Relaxed structures: Fm-3m Au(100) on I41/amd YSi2(001)

9 cells of Au(100) on 5 of YSi2(001), with [01-1] along [2-10]; the film is strained by +1.3% and +1.3% in the plane and −2.4% along its normal. The learned potential PET-MAD placed the film on the substrate, for up to three pairs of terminations. DFT then relaxed up to 6 Å on each side of the interface, with the rest of the substrate held and the rest of the film rigid, and the same atoms of each slab alone.

The interface (Au54Si40Y20), relaxed in r2SCAN+rVV10:
114
Lattice="3.9527 7.9054 0 -7.9054 3.9527 0 0 0 38.4" pbc="T T F"
Si -5.926 3.947 6.835
Si -1.973 3.947 6.835
Si -5.926 7.899 6.835
Si -1.973 7.9 6.835
Si 1.979 7.9 6.835
Y -3.948 1.973 7.931
Y 0.004 1.974 7.931
Y -3.948 5.926 7.931
Y 0.004 5.926 7.931
Y -3.948 9.879 7.931
Si -5.926 3.949 9.122
Si -1.973 3.949 9.122
Si -5.926 7.902 9.122
Si -1.973 7.902 9.122
Si 1.98 7.902 9.122
Si -1.973 1.973 10.372
Si -5.926 5.926 10.372
Si -1.973 5.926 10.372
Si 1.98 5.926 10.372
Si -1.973 9.879 10.372
Y -3.953 3.951 11.563
Y 0 3.952 11.563
Y -3.953 7.904 11.563
Y 0 7.904 11.563
Y 3.953 7.904 11.563
Si -1.976 1.976 12.68
Si -5.929 5.929 12.68
Si -1.976 5.929 12.68
Si 1.976 5.929 12.68
Si -1.976 9.882 12.68
Si -3.953 1.976 13.932
Si 0 1.976 13.932
Si -3.953 5.929 13.932
Si 0 5.929 13.932
Si -3.953 9.882 13.932
Y 1.966 3.947 15.091
Y -5.919 3.96 15.091
Y -1.978 3.954 15.112
Y -1.968 7.892 15.081
Y 1.967 7.92 15.081
Si -3.954 9.882 16.243
Si -3.914 1.997 16.296
Si -0.016 2.057 16.277
Si -3.938 5.855 16.278
Si -0.042 5.909 16.297
Si -0.004 0.044 17.446
Si -3.952 7.864 17.451
Si -0.002 7.906 17.523
Si -3.914 3.932 17.634
Si -0.042 3.976 17.64
Y 1.978 5.95 18.447
Y -1.981 9.863 18.448
Y -5.93 5.929 18.499
Y -1.933 1.947 18.689
Y -2.024 5.961 18.694
Si -0.009 7.903 19.836
Si -4.109 8.023 19.761
Si -3.807 11.744 19.755
Si -3.996 3.847 19.971
Si 0.047 4.072 19.979
Au 2.207 7.546 21.112
Au -2.224 8.286 21.123
Au 0.383 1.962 21.17
Au -4.339 5.95 21.174
Au -6.006 3.283 21.327
Au 2.051 4.646 21.338
Au -1.975 3.958 21.393
Au -0.348 6.19 21.542
Au 0.336 9.641 21.512
Au -3.937 9.876 23.138
Au -1.417 1.874 23.412
Au -2.539 6.02 23.424
Au -4.027 3.53 23.537
Au 0.08 4.363 23.54
Au -6.691 4.696 23.568
Au -5.16 7.165 23.57
Au 1.29 7.154 23.645
Au -1.25 8.632 23.64
Au -1.97 3.945 25.49
Au 2.031 5.217 25.527
Au 3.276 7.851 25.519
Au -3.255 7.951 25.518
Au -2.014 10.58 25.518
Au 0.637 2.597 25.592
Au -4.576 5.299 25.59
Au -0.662 6.536 25.576
Au 0.681 9.261 25.576
Au -1.309 1.97 27.554
Au -3.944 3.287 27.554
Au -6.58 4.605 27.554
Au 0.008 4.605 27.554
Au -2.627 5.922 27.554
Au -5.262 7.24 27.554
Au 1.326 7.24 27.554
Au -1.309 8.557 27.554
Au -3.944 9.875 27.554
Au 0.663 2.622 29.575
Au -1.972 3.94 29.575
Au -4.607 5.257 29.575
Au 1.981 5.257 29.575
Au -0.654 6.575 29.575
Au -3.289 7.892 29.575
Au 3.299 7.892 29.575
Au 0.663 9.21 29.575
Au -1.972 10.528 29.575
Au -1.311 1.964 31.558
Au -3.946 3.281 31.558
Au -6.582 4.599 31.558
Au 0.006 4.599 31.558
Au -2.629 5.917 31.558
Au -5.264 7.234 31.558
Au 1.324 7.234 31.558
Au -1.311 8.552 31.558
Au -3.946 9.869 31.558

The strained slab of Fm-3m Au(100) alone (Au54), relaxed in r2SCAN+rVV10:
54
Lattice="3.9527 7.9054 0 -7.9054 3.9527 0 0 0 23.04" pbc="T T F"
Au 0.67 2.634 6.625
Au -1.965 3.951 6.625
Au -4.6 5.269 6.625
Au 1.989 5.268 6.625
Au -0.648 6.587 6.625
Au -3.283 7.905 6.625
Au 3.305 7.904 6.625
Au 0.67 9.221 6.625
Au -1.966 10.539 6.625
Au -1.307 1.975 8.559
Au -3.942 3.292 8.558
Au -6.577 4.61 8.558
Au 0.011 4.61 8.558
Au -2.624 5.928 8.558
Au -5.259 7.245 8.558
Au 1.328 7.245 8.558
Au -1.306 8.563 8.558
Au -3.942 9.881 8.559
Au 0.669 2.634 10.543
Au -1.966 3.952 10.543
Au -4.601 5.269 10.543
Au 1.987 5.269 10.543
Au -0.648 6.587 10.543
Au -3.283 7.905 10.543
Au 3.304 7.905 10.543
Au 0.669 9.222 10.543
Au -1.966 10.54 10.543
Au -1.308 1.975 12.524
Au -3.943 3.293 12.524
Au -6.578 4.611 12.524
Au 0.01 4.611 12.524
Au -2.625 5.928 12.524
Au -5.26 7.246 12.524
Au 1.327 7.246 12.524
Au -1.308 8.563 12.524
Au -3.943 9.881 12.524
Au 0.665 2.628 14.545
Au -1.97 3.945 14.545
Au -4.605 5.263 14.545
Au 1.983 5.263 14.545
Au -0.653 6.581 14.545
Au -3.288 7.898 14.545
Au 3.3 7.898 14.545
Au 0.665 9.216 14.545
Au -1.97 10.533 14.545
Au -1.31 1.97 16.527
Au -3.945 3.287 16.527
Au -6.58 4.605 16.527
Au 0.008 4.605 16.527
Au -2.627 5.922 16.527
Au -5.262 7.24 16.527
Au 1.325 7.24 16.527
Au -1.31 8.557 16.527
Au -3.945 9.875 16.527
